Relaxed structures: amorphous SiO2/HfO2 with an oxide layer of 75% Bi and 25% Ge

Each slab has the added oxide between SiO2 below and HfO2 above. Learned potentials melted, quenched and relaxed it. DFT then relaxed only its middle, for up to 12 steps.

A slab (Bi6Ge2Hf24O109Si24), relaxed in r2SCAN:
165
Lattice="10.5 0 0 0 10.5 0 0 0 30" pbc="T T F"
O 3.506 0.895 5.383
O 6.03 0.002 5.51
O 0.724 1.404 5.533
O 8.492 1.073 5.611
O 3.828 8.836 5.822
Si 4.524 10.298 6.046
Si 2.151 1.126 6.266
Si 9.848 1.529 6.39
O 7.426 4.479 6.439
O 1.508 7.546 6.383
Si 7.138 0.727 6.456
O 4.62 3.964 6.495
O 1.972 4.996 6.592
O 9.909 5.659 6.673
O 9.697 3.078 6.797
Si 2.565 8.672 6.866
O 6.497 2.115 7.026
O 1.912 10.171 6.987
Si 6.124 3.7 7.098
Si 8.919 4.444 7.145
Si 0.924 6.165 7.057
O 2.488 2.455 7.162
Si 3.104 3.962 7.162
O 7.571 10.186 7.639
O 4.598 0.019 7.684
O 9.974 0.565 7.703
O 3.237 8.404 8.34
Si 8.942 10.105 8.521
O 6.092 4.233 8.641
O 3.309 4.565 8.627
O 0.801 6.593 8.626
O 8.658 4.427 8.763
O 9.435 8.549 8.756
Si 4.135 9.627 8.969
Si 7.357 3.928 9.63
Si 10.412 7.566 9.595
O 5.47 9.178 9.733
O 8.918 0.315 9.967
O 7.268 2.346 9.992
O 3.22 10.43 10.072
Si 3.712 4.606 10.205
O 4.531 5.97 10.529
O 0.998 8.324 10.492
O 9.35 6.825 10.595
Si 7.914 1.155 10.902
O 4.526 3.384 10.935
O 7.505 4.864 10.949
O 2.268 4.651 10.986
O 10.119 4.434 11.09
Si 5.855 9.342 11.301
Si 8.928 5.503 11.399
O 6.977 10.467 11.478
Si 3.218 0.034 11.706
Si 1.025 4.151 11.838
O 6.141 7.82 11.776
Si 4.95 6.698 11.927
O 8.577 1.956 12.124
O 3.244 1.552 12.22
O 0.921 2.587 12.236
O 4.606 9.85 12.182
Si 4.393 2.671 12.429
Bi 1.516 7.742 12.427
O 2.03 9.803 12.55
O 3.609 7.347 12.555
O 5.604 5.665 12.982
O 8.958 5.769 13.015
O 5.698 2.027 13.089
Ge 9.972 2.136 13.112
O 0.96 5.04 13.226
O 3.852 3.792 13.513
O 10.156 0.621 13.87
Si 10.014 5.033 14.032
O 9.607 3.464 14.229
Si 4.944 4.813 14.192
O 0.369 8.428 14.703
O 6.117 4.056 15.014
Bi 1.21 10.359 14.969
Bi 6.5 1.709 15.099
O 4.22 5.883 15.19
O 5.719 10.1 15.22
O 10.181 5.794 15.425
Bi 4.469 8.572 15.375
Ge 10.424 7.427 16.128
O 10.353 0.062 16.505
O 5.252 2.003 16.793
Bi 6.722 5.518 16.827
Bi 2.982 5.21 16.934
O 1.472 7.439 16.991
O 5.372 7.615 16.991
O 8.939 7.659 16.999
O 8.873 2.23 17.221
O 1.228 2.28 17.188
Si 10.309 1.477 17.255
O 4.977 4.684 17.585
Hf 5.11 2.74 18.572
O 7.082 3.939 18.705
O 3.316 6.46 18.67
O 3.108 3.826 18.817
O 6.9 6.534 18.795
O 10.346 1.156 18.888
O 10.402 6.448 18.91
O 3.358 8.989 18.908
O 6.941 9.038 18.966
O 10.415 8.971 18.993
Hf 1.576 7.688 19.127
Hf 8.713 7.725 19.074
Hf 5.178 7.876 19.052
O 10.354 3.653 19.189
O 3.663 1.417 19.327
Hf 1.627 2.478 19.285
Hf 8.536 2.521 19.264
O 6.566 1.499 19.411
Hf 3.405 5.152 20.423
Hf 6.855 5.18 20.416
Hf 3.258 10.309 20.437
Hf 10.371 5.17 20.466
O 5.09 6.463 20.549
Hf 7.013 10.347 20.467
Hf 10.37 10.324 20.47
O 1.692 6.302 20.644
O 8.597 6.315 20.622
O 1.563 0.998 20.686
O 8.689 1.032 20.686
O 5.129 3.854 20.754
O 5.129 9.359 20.82
O 1.71 3.778 20.941
O 8.493 3.805 20.926
O 1.64 8.995 20.887
O 8.649 9.016 20.891
O 3.366 4.959 22.566
O 6.871 4.958 22.562
O 10.381 4.958 22.566
O 3.375 10.207 22.574
O 6.879 10.208 22.576
O 10.38 10.209 22.57
O 3.378 2.431 22.767
O 6.882 2.433 22.764
O 10.381 2.432 22.768
O 3.374 7.683 22.767
O 6.876 7.682 22.758
O 10.374 7.683 22.761
Hf 5.128 3.548 23.048
Hf 1.629 3.549 23.054
Hf 8.632 3.547 23.051
Hf 1.624 8.8 23.055
Hf 5.126 8.8 23.058
Hf 8.627 8.8 23.054
Hf 6.873 6.212 24.147
Hf 3.38 0.962 24.157
Hf 6.881 0.965 24.157
Hf 10.38 0.961 24.158
Hf 3.372 6.21 24.151
Hf 10.374 6.214 24.151
O 1.625 4.92 24.528
O 5.121 4.919 24.517
O 8.625 4.922 24.518
O 1.627 10.169 24.529
O 5.129 10.17 24.531
O 8.634 10.169 24.527
O 1.631 2.112 24.585
O 5.132 2.112 24.577
O 8.63 2.112 24.584
O 1.621 7.362 24.581
O 5.126 7.359 24.579
O 8.622 7.362 24.578

A slab (Bi6Ge2Hf24O109Si24), relaxed in r2SCAN:
165
Lattice="10.5 0 0 0 10.5 0 0 0 29" pbc="T T F"
O 4.682 3.587 5.036
O 3.889 1.062 5.12
O 7.399 4.626 5.148
O 5.248 6.187 5.113
O 4.439 8.883 5.21
O 2.062 2.992 5.472
Si 5.783 4.693 5.531
O 0.279 1.008 5.552
O 9.86 3.636 5.724
Si 3.622 2.554 5.759
O 8.658 9.953 5.808
O 9.553 6.292 5.882
Si 5.192 7.603 5.908
Si 4.602 10.347 5.917
Si 0.587 2.57 6.044
Si 8.778 4.847 6.048
O 6.201 0.14 6.085
O 6.732 8.081 6.185
O 0.325 8.695 6.319
Si 10.162 10.208 6.35
Si 7.301 9.563 6.587
Si 10.303 7.266 6.973
O 5.727 4.439 7.123
O 4.367 7.405 7.278
O 3.867 2.398 7.378
O 4.069 10.345 7.462
O 8.222 4.952 7.595
O 1.017 6.368 7.589
O 0.714 2.523 7.66
O 10.142 0.188 7.904
O 9.318 7.638 8.217
O 7.586 9.566 8.19
Si 6.739 4.906 8.281
Si 4.22 1.172 8.404
Si 10.347 1.604 8.671
O 8.877 2.24 8.751
O 3.287 5.644 8.825
Si 4.479 6.776 8.751
O 5.979 6.184 8.932
Si 1.698 5.967 9.002
O 5.646 1.298 9.135
Si 8.493 8.658 9.194
O 6.934 3.871 9.519
O 3.134 1.256 9.566
O 0.909 4.713 9.675
O 4.092 7.877 9.905
Si 8.107 2.88 10
O 1.579 7.233 10
O 0.612 1.393 10.076
O 7.406 8.023 10.237
O 9.467 9.463 10.236
Si 2.031 0.775 10.614
O 2.115 9.67 10.637
Si 5.991 1.102 10.714
Si 2.69 8.159 10.735
O 7.518 1.658 10.893
O 9.236 3.607 10.891
Si 0.075 4.54 11.052
O 5.775 10.039 11.062
O 9.972 5.973 11.462
Si 6.689 8.764 11.512
O 5.087 2.051 11.654
Si 9.421 9.54 11.873
O 2.316 1.391 12.07
O 0.898 3.871 12.258
O 2.799 7.77 12.297
O 5.9 7.676 12.386
O 7.878 9.49 12.366
O 10.256 0.247 12.493
O 10.104 8.247 12.569
O 5.423 4.678 12.843
Si 9.832 6.683 12.9
Ge 5.377 2.953 13.126
Bi 10.06 2.228 13.184
Si 2.748 1.304 13.641
O 8.421 6.288 13.593
O 6.829 2.472 13.932
Bi 2.515 5.077 13.917
Bi 6.302 6.333 13.893
O 0.555 6.379 13.929
O 3.849 2.506 13.99
Bi 1.98 8.606 14.047
O 3.279 10.35 14.036
O 1.348 1.733 14.429
O 3.112 7.028 14.918
O 6.575 10.282 15.248
O 9.367 2.071 15.335
O 1.194 4.253 15.434
O 4.064 4.827 15.547
Hf 7.391 1.546 15.652
Bi 10.231 5.716 16.2
Hf 0.617 2.454 16.45
Ge 6.022 9.263 16.533
O 5.954 2.462 16.677
O 7.238 8.027 16.745
O 4.521 8.374 16.816
Hf 3.58 6.481 16.919
Hf 4.134 3.412 16.969
O 1.28 6.949 17.026
O 2.626 2.057 17.097
O 8.009 1.079 17.563
O 10.143 3.876 17.615
O 0.226 0.997 17.717
O 5.294 5.471 17.728
O 2.763 4.752 17.771
O 5.575 10.391 17.864
O 8.979 6.101 18.078
O 2.31 9.66 18.188
Hf 7.676 7.556 18.634
Hf 6.392 1.655 18.727
O 9.115 8.91 18.738
O 3.183 7.36 18.837
O 4.8 3.002 18.93
Bi 1.149 8.038 18.924
Hf 2.083 1.041 19
Hf 4.308 9.127 18.974
Hf 9.273 0.298 19.078
O 7.462 3.4 19.169
O 5.933 8.079 19.312
Hf 9.142 4.592 19.362
O 1.474 2.861 19.509
Hf 5.737 4.744 19.538
Hf 2.162 4.622 19.672
O 3.879 0.431 19.897
O 7.532 0.688 20.048
O 0.431 5.578 19.998
O 7.494 5.832 20.015
O 0.507 0.355 20.095
O 3.981 5.368 20.187
O 2.22 4.365 21.736
O 5.718 4.365 21.735
O 9.214 4.367 21.738
O 2.229 9.615 21.732
O 5.73 9.615 21.737
O 9.225 9.617 21.733
O 2.222 1.644 21.926
O 5.723 1.643 21.933
O 9.222 1.647 21.93
O 2.223 6.894 21.93
O 5.725 6.894 21.932
O 9.224 6.894 21.931
Hf 0.472 0.532 22.212
Hf 3.972 0.53 22.216
Hf 7.473 0.53 22.219
Hf 0.472 5.781 22.219
Hf 3.973 5.781 22.217
Hf 7.472 5.779 22.22
Hf 2.22 3.116 23.319
Hf 5.719 3.118 23.321
Hf 9.219 3.117 23.323
Hf 2.226 8.368 23.318
Hf 5.727 8.368 23.323
Hf 9.226 8.368 23.32
O 0.472 1.969 23.743
O 3.967 1.973 23.742
O 7.471 1.97 23.747
O 0.465 4.412 23.693
O 3.968 4.415 23.694
O 7.463 4.412 23.697
O 0.476 7.222 23.746
O 3.975 7.224 23.742
O 7.477 7.22 23.747
O 0.475 9.664 23.685
O 3.977 9.666 23.693
O 7.478 9.664 23.695

A slab (Bi6Ge2Hf24O109Si24), relaxed in r2SCAN:
165
Lattice="10.5 0 0 0 10.5 0 0 0 30" pbc="T T F"
O 6.337 0.711 5.547
O 6.951 3.549 5.477
O 4.456 2.57 5.848
O 8.089 6.135 5.803
O 9.718 8.455 5.86
Si 6.037 2.273 5.989
O 7.079 8.586 6.029
O 1.895 8.942 6.011
O 0.237 0.528 6.154
Si 7.242 4.876 6.45
Si 8.378 7.651 6.395
O 2.039 2.406 6.484
O 3.613 6.975 6.539
Si 0.393 9.435 6.453
O 4.548 9.423 6.519
Si 6.135 9.835 6.468
O 5.799 5.492 6.843
Si 3.227 8.515 6.866
O 9.952 2.892 6.975
Si 0.662 1.818 7.06
Si 3.451 2.865 7.103
O 3.433 4.455 7.386
Si 4.321 5.8 7.409
O 6.229 2.314 7.586
O 8.01 4.345 7.794
O 8.595 7.397 7.982
O 6.647 10.227 7.966
O 0.296 9.447 8.066
Si 8.977 3.139 8.258
O 2.76 8.645 8.44
O 3.767 2.085 8.521
Si 6.831 1.205 8.587
O 0.946 1.65 8.671
O 8.358 1.677 8.689
O 4.397 6.359 8.906
Si 1.286 8.733 9.128
O 0.512 7.299 9.304
Si 9.39 7.239 9.36
O 9.834 3.437 9.596
O 5.978 1.422 9.948
Si 4.361 1.757 9.983
Si 0.275 2.18 10.106
O 8.832 5.888 10.056
Si 4.95 7.141 10.239
O 6.441 7.761 10.155
O 8.947 8.523 10.252
O 3.639 0.44 10.509
O 1.579 9.367 10.59
O 3.979 8.335 10.686
O 1.504 2.83 10.9
O 4.113 2.96 11.021
O 9.959 1.175 11.084
Si 7.619 8.323 11.158
Si 3.101 9.591 11.152
O 4.962 6.163 11.539
Si 8.802 5.661 11.666
Si 2.715 3.317 11.806
O 7.28 9.712 11.863
O 2.692 4.942 11.967
Bi 8.109 1.116 12.223
O 10.339 5.699 12.16
O 8.04 7.103 12.201
O 7.98 4.47 12.363
Si 3.821 5.877 12.641
O 3.182 9.724 12.761
O 3.025 7.203 13.19
O 2.687 2.659 13.27
Bi 0.411 6.832 13.768
O 4.521 5.159 13.912
Si 3.326 8.643 13.964
O 8.373 0.483 14.216
Bi 7.229 5.532 14.257
O 4.814 8.552 14.588
O 1.485 5.197 14.742
Bi 3.218 3.806 14.972
O 9.351 5.866 15
O 2.187 8.909 15.051
Si 8.35 10.138 15.603
O 9.761 9.296 15.667
O 6.721 4.25 15.845
O 6.984 9.203 15.835
Si 5.597 8.324 16.018
O 6.17 6.768 16.107
Hf 0.23 5.245 16.442
O 0.734 7.135 16.65
Hf 1.011 9.048 16.69
Bi 0.471 1.998 16.786
O 9.464 3.643 16.785
O 8.441 0.628 16.886
O 1.672 3.808 16.959
Ge 5.874 5.214 17.083
O 4.452 4.103 17.209
O 4.521 8.447 17.214
O 2.253 0.219 17.374
O 7.203 5.172 18.41
O 5.044 6.197 18.422
O 9.939 9.386 18.424
O 10.069 5.5 18.462
Bi 8.68 7.529 18.535
O 9.895 1.971 18.611
O 1.81 8.6 18.58
Hf 8.741 3.811 18.71
O 1.909 2.177 18.783
O 7.347 2.235 18.807
Hf 3.191 3.813 18.777
O 2.399 5.725 18.845
O 7.232 9.258 18.75
Hf 8.438 0.417 18.902
Ge 3.068 0.521 18.948
Hf 3.542 7.567 18.887
O 4.327 1.782 19.153
O 4.171 9.656 19.488
O 4.758 4.073 20.117
Hf 5.983 2.378 20.237
Hf 0.819 5.694 20.177
Hf 6.008 5.704 20.186
O 9.999 7.402 20.241
Hf 0.646 9.097 20.186
Hf 0.575 2.135 20.313
O 9.982 3.865 20.34
Hf 5.958 9.074 20.277
O 2.039 0.346 20.512
O 9.888 0.366 20.503
O 4.754 7.391 20.517
O 7.292 7.37 20.571
O 6.928 0.456 20.652
O 2.009 3.9 20.676
O 7.255 3.989 20.716
O 2.003 7.434 20.745
O 0.859 2.172 22.339
O 6.107 2.172 22.346
O 0.859 5.672 22.34
O 6.108 5.671 22.346
O 0.859 9.171 22.341
O 6.109 9.171 22.345
O 3.386 2.167 22.541
O 8.634 2.167 22.541
O 3.386 5.667 22.539
O 8.635 5.668 22.54
O 3.387 9.167 22.537
O 8.637 9.166 22.541
Hf 2.274 0.417 22.825
Hf 7.523 0.416 22.83
Hf 2.274 3.917 22.824
Hf 7.522 3.917 22.829
Hf 2.273 7.417 22.823
Hf 7.523 7.417 22.829
Hf 4.859 2.166 23.93
Hf 10.111 2.166 23.925
Hf 4.858 5.666 23.93
Hf 10.11 5.667 23.926
Hf 4.858 9.165 23.928
Hf 10.111 9.165 23.927
O 0.906 0.42 24.297
O 6.154 0.419 24.302
O 0.906 3.918 24.296
O 6.155 3.919 24.304
O 0.907 7.419 24.298
O 6.154 7.42 24.303
O 3.714 0.416 24.352
O 8.966 0.416 24.353
O 3.713 3.918 24.352
O 8.966 3.917 24.352
O 3.713 7.416 24.351
O 8.965 7.416 24.354

A slab (Bi6Ge2Hf24O109Si24), relaxed in r2SCAN:
165
Lattice="10.5 0 0 0 10.5 0 0 0 29" pbc="T T F"
O 7.549 8.555 5.049
O 9.002 6.321 5.23
O 10.416 8.448 5.185
O 5.518 10.246 5.393
O 6.22 2.295 5.58
Si 8.935 7.883 5.59
O 3.552 1.296 5.69
O 8.865 1.651 5.773
O 2.024 6.709 5.842
O 2.268 9.375 5.802
O 0.997 1.225 5.918
O 8.237 4.099 6.04
O 0.493 4.634 5.988
Si 5.123 1.172 6.07
Si 1.264 8.144 6.089
Si 6.49 9.203 6.127
Si 2.34 0.419 6.324
Si 7.66 2.62 6.292
Si 9.44 5.14 6.258
Si 10.136 1.412 6.743
Si 1.809 5.321 6.709
O 3.163 4.462 7.011
O 5.609 8.139 6.983
O 8.773 8.165 7.198
O 7.305 10.165 7.176
O 9.89 0.076 7.622
O 0.75 8.021 7.638
O 5.156 1.197 7.708
O 9.471 5.821 7.736
O 10.246 2.674 7.772
O 2.434 0.303 7.934
O 7.465 2.416 7.896
Si 8.641 9.618 7.9
O 1.423 5.681 8.262
O 5.323 3.706 8.408
Si 4.047 4.688 8.403
O 4.529 6.225 8.414
Si 0.167 6.698 8.434
Si 5.025 7.752 8.459
Si 6.013 2.256 8.605
O 3.753 8.69 8.875
Si 9.981 3.054 9.335
Si 2.967 10.037 9.307
O 6.218 7.886 9.537
O 8.336 9.52 9.476
O 3.288 4.179 9.745
O 8.659 3.828 9.784
O 10.149 7.169 9.844
O 0.681 4.001 9.894
O 6.172 1.804 10.136
O 3.997 0.411 10.215
O 10.14 1.657 10.183
Si 7.21 8.812 10.403
O 1.8 9.614 10.389
Si 2.053 3.885 10.732
Si 5.36 0.707 11.028
O 6.318 9.9 11.195
Si 9.578 7.277 11.335
O 1.906 2.383 11.401
O 8.066 7.88 11.418
Si 0.369 1.838 11.625
Bi 8.266 4.09 11.886
O 2.166 4.939 11.95
Si 1.201 9.496 11.901
O 9.563 5.828 12.035
O 0.116 8.283 12.069
O 0.421 0.365 12.289
O 5.123 1.333 12.478
O 9.997 2.924 12.498
O 2.283 9.2 13.09
Bi 0.968 5.165 13.591
O 5.552 5.058 13.935
Si 5.215 1.674 14.062
O 8.25 4.557 14.165
O 6.559 2.578 14.334
O 2.529 6.636 14.325
O 3.981 2.597 14.515
Ge 1.963 8.298 14.582
Si 6.747 4.212 14.663
O 5.209 0.257 14.859
O 1.226 3.418 14.884
Bi 9.034 9.888 14.882
O 0.273 8.231 15.08
O 0.121 0.646 15.282
Bi 4.598 6.124 15.556
Bi 9.701 2.458 15.806
Hf 2.76 2.828 15.98
O 2.918 8.829 15.975
Bi 9.485 6.477 16.128
O 6.592 4.659 16.208
O 8.397 8.302 16.236
O 5.492 8.48 16.336
Ge 4.419 9.99 16.257
O 8.115 0.723 16.372
O 3.165 4.754 16.492
O 3.142 0.85 16.607
O 0.717 6.442 17.438
O 0.587 2.55 17.53
O 8.428 3.027 17.723
Hf 6.924 8.073 17.72
O 5.464 10.498 17.743
O 8.195 6.411 17.836
O 0.445 10.008 17.927
O 5.714 6.311 17.971
Hf 7.232 1.241 18.126
O 2.916 2.92 18.137
O 5.887 2.853 18.112
Hf 1.505 8.24 18.175
Hf 7.144 4.623 18.302
Hf 1.95 1.002 18.411
Hf 2.027 4.917 18.377
O 2.974 9.561 18.637
O 2.91 6.819 18.669
O 7.961 9.489 18.734
Hf 9.75 3.061 19.461
O 8.667 1.276 19.56
Hf 4.501 2.916 19.565
Hf 4.626 6.348 19.619
Hf 9.74 10.024 19.578
Hf 4.663 10.097 19.609
O 3.401 1.202 19.842
O 0.776 4.4 19.803
O 8.462 4.438 19.777
O 3.439 4.679 19.78
O 5.622 8.229 19.805
O 0.583 8.352 19.908
O 0.65 1.145 19.994
O 5.961 1.146 20.018
O 5.874 4.687 19.998
O 4.726 2.933 21.671
O 9.978 2.936 21.661
O 4.727 6.43 21.67
O 9.979 6.429 21.66
O 4.731 9.93 21.668
O 9.982 9.928 21.66
O 2.006 2.924 21.862
O 7.253 2.929 21.865
O 2.006 6.424 21.864
O 7.255 6.427 21.866
O 2.008 9.925 21.859
O 7.256 9.927 21.861
Hf 0.896 1.174 22.144
Hf 0.892 4.675 22.147
Hf 0.895 8.174 22.145
Hf 6.143 1.177 22.154
Hf 6.141 4.679 22.155
Hf 6.144 8.178 22.154
Hf 8.731 2.928 23.248
Hf 8.732 6.426 23.249
Hf 8.732 9.926 23.246
Hf 3.477 2.924 23.255
Hf 3.478 6.424 23.255
Hf 3.478 9.924 23.252
O 4.774 1.177 23.626
O 10.026 1.18 23.614
O 4.771 4.679 23.629
O 10.024 4.68 23.621
O 4.774 8.176 23.625
O 10.026 8.176 23.616
O 2.331 1.172 23.676
O 7.586 1.177 23.675
O 2.33 4.672 23.677
O 7.584 4.677 23.679
O 2.331 8.176 23.676
O 7.585 8.179 23.677

A slab (Bi6Ge2Hf24O109Si24), relaxed in r2SCAN:
165
Lattice="10.5 0 0 0 10.5 0 0 0 30" pbc="T T F"
O 5.884 4.93 5.47
O 6.747 2.186 5.556
O 7.482 9.965 5.622
O 4.007 6.961 5.755
O 6.456 7.503 5.768
O 4.28 2.982 5.919
O 2.395 1.121 6.038
O 2.08 8.963 5.963
Si 5.82 3.424 6.126
O 1.711 3.65 6.122
O 1.597 6.34 6.092
Si 5.43 6.338 6.198
Si 7.099 0.85 6.423
Si 2.645 7.499 6.444
Si 7.484 8.54 6.434
O 9.919 5.189 6.542
O 8.898 7.745 6.481
Si 2.865 2.581 6.559
Si 1.023 4.974 6.733
Si 1.762 10.338 6.793
O 0.201 0.15 7.122
O 5.765 0.5 7.322
O 8.332 1.097 7.442
Si 9.241 6.435 7.371
O 6.34 3.605 7.667
O 5.428 6.012 7.813
O 2.886 7.628 8.049
O 7.07 8.876 7.982
O 7.943 5.783 8.062
O 3.097 2.569 8.158
O 2.472 10.2 8.237
Si 9.657 0.679 8.253
O 1.308 4.886 8.335
Si 6.574 5.019 8.449
O 10.321 6.966 8.492
Si 6.027 9.979 8.573
O 10.076 2.051 9.047
Si 3.154 8.936 8.97
O 4.735 9.194 9.101
O 9.352 10.018 9.35
Si 0.417 5.704 9.412
Si 3.179 2.933 9.739
O 6.853 0.146 9.799
O 6.559 4.877 10.037
O 10.082 4.454 10.096
O 3.624 4.429 10.207
Si 0.113 2.911 10.297
O 4.286 1.914 10.382
O 1.715 2.755 10.381
O 2.417 8.888 10.378
Si 8.171 9.874 10.478
O 1.141 6.421 10.622
O 4.195 6.932 10.883
O 7.624 8.436 10.939
Si 3.857 5.486 11.434
Si 6.565 4.453 11.601
Si 5.197 1.849 11.737
O 10.104 2.302 11.711
O 6.484 2.839 11.665
Bi 5.528 8.506 11.676
O 8.764 0.083 11.828
O 0.949 10.481 11.829
Si 1.989 9.246 11.885
O 5.703 0.347 12.132
Si 1.202 6.409 12.231
Si 10.138 0.799 12.337
O 5.184 5 12.289
O 7.857 5.063 12.34
O 2.572 5.535 12.516
O 1.304 7.97 12.639
O 3.358 9.55 12.663
O 10.379 5.809 12.937
O 4.26 2.095 13.055
Si 8.832 5.708 13.477
Hf 4.458 0.255 13.87
O 10.135 0.782 13.944
O 8.213 7.106 13.986
O 5.753 8.934 14.008
Bi 7.8 9.093 14.552
O 8.847 4.657 14.716
O 2.756 0.356 15.075
O 0.815 3.316 15.504
Bi 2.944 3.825 15.47
O 5.309 0.787 15.645
Bi 0.555 1.041 15.804
Ge 9.638 3.826 16.005
O 9.132 2.162 16.209
O 7.215 8.702 16.524
Ge 3.865 0.506 16.583
Bi 5.284 7.61 16.595
O 2.926 5.414 16.705
O 2.925 2.124 16.838
O 3.779 9.168 16.851
O 9.325 4.612 17.51
O 9.327 0.025 18.27
Bi 7.948 1.891 18.291
O 4.099 0.566 18.404
O 6.621 7.184 18.446
O 6.681 0.06 18.547
O 1.593 0.244 18.535
O 6.786 4.038 18.529
O 4.076 7.237 18.454
O 9.213 7.323 18.516
O 1.493 3.791 18.61
O 4.036 3.792 18.63
O 1.563 7.335 18.603
Hf 2.823 5.504 18.791
Hf 8.039 5.616 18.797
Hf 2.79 8.981 18.828
Hf 8.045 9.002 18.783
Hf 2.833 2.166 18.982
O 9.582 2.152 19.768
Hf 0.129 0.263 19.958
Hf 0.137 7.3 20.043
Hf 5.443 0.347 20.091
Hf 0.221 3.79 20.134
Hf 5.477 3.808 20.07
Hf 5.39 7.265 20.129
O 9.496 5.408 20.172
O 4.257 9.085 20.193
O 4.266 5.568 20.323
O 9.505 9.063 20.306
O 4.257 2.035 20.418
O 6.775 2.027 20.464
O 1.528 5.554 20.514
O 6.824 5.628 20.545
O 6.816 8.939 20.51
O 1.519 9.05 20.503
O 1.49 2.022 20.558
O 0.397 0.299 22.191
O 5.648 0.296 22.193
O 0.393 3.786 22.201
O 5.644 3.786 22.195
O 0.395 7.285 22.19
O 5.646 7.286 22.188
O 2.921 0.289 22.381
O 8.171 0.292 22.389
O 2.918 3.785 22.395
O 8.169 3.789 22.398
O 2.917 7.283 22.379
O 8.168 7.291 22.386
Hf 1.801 2.036 22.68
Hf 7.053 2.04 22.683
Hf 1.801 5.533 22.68
Hf 7.053 5.539 22.677
Hf 1.805 9.037 22.668
Hf 7.056 9.041 22.676
Hf 4.387 0.286 23.772
Hf 9.641 0.29 23.775
Hf 4.389 3.784 23.777
Hf 9.637 3.788 23.784
Hf 4.386 7.284 23.767
Hf 9.637 7.289 23.773
O 5.677 5.538 24.144
O 0.429 9.041 24.135
O 5.677 9.037 24.139
O 0.429 2.036 24.154
O 3.238 2.032 24.206
O 5.677 2.038 24.152
O 8.489 2.039 24.211
O 0.428 5.541 24.151
O 3.239 5.539 24.203
O 8.488 5.544 24.205
O 3.238 9.034 24.193
O 8.49 9.04 24.204
